Relaxed crystal structures

Sc3Co8Sn (P3m1), no spin, relaxed in r2SCAN:
{"group": "P3m1", "cell": {"a": 4.785, "c": 7.85}, "sites": [["Sc", "1a", 0, 0, 0], ["Sc", "1a", 0, 0, 0.3715], ["Sc", "1b", "1/3", "2/3", 0.51], ["Co", "1c", "2/3", "1/3", 0.4324], ["Co", "1c", "2/3", "1/3", 0.9362], ["Co", "3d", 0.4977, 0.5023, 0.1873], ["Co", "3d", 0.8343, 0.1657, 0.6872], ["Sn", "1b", "1/3", "2/3", 0.875]]}
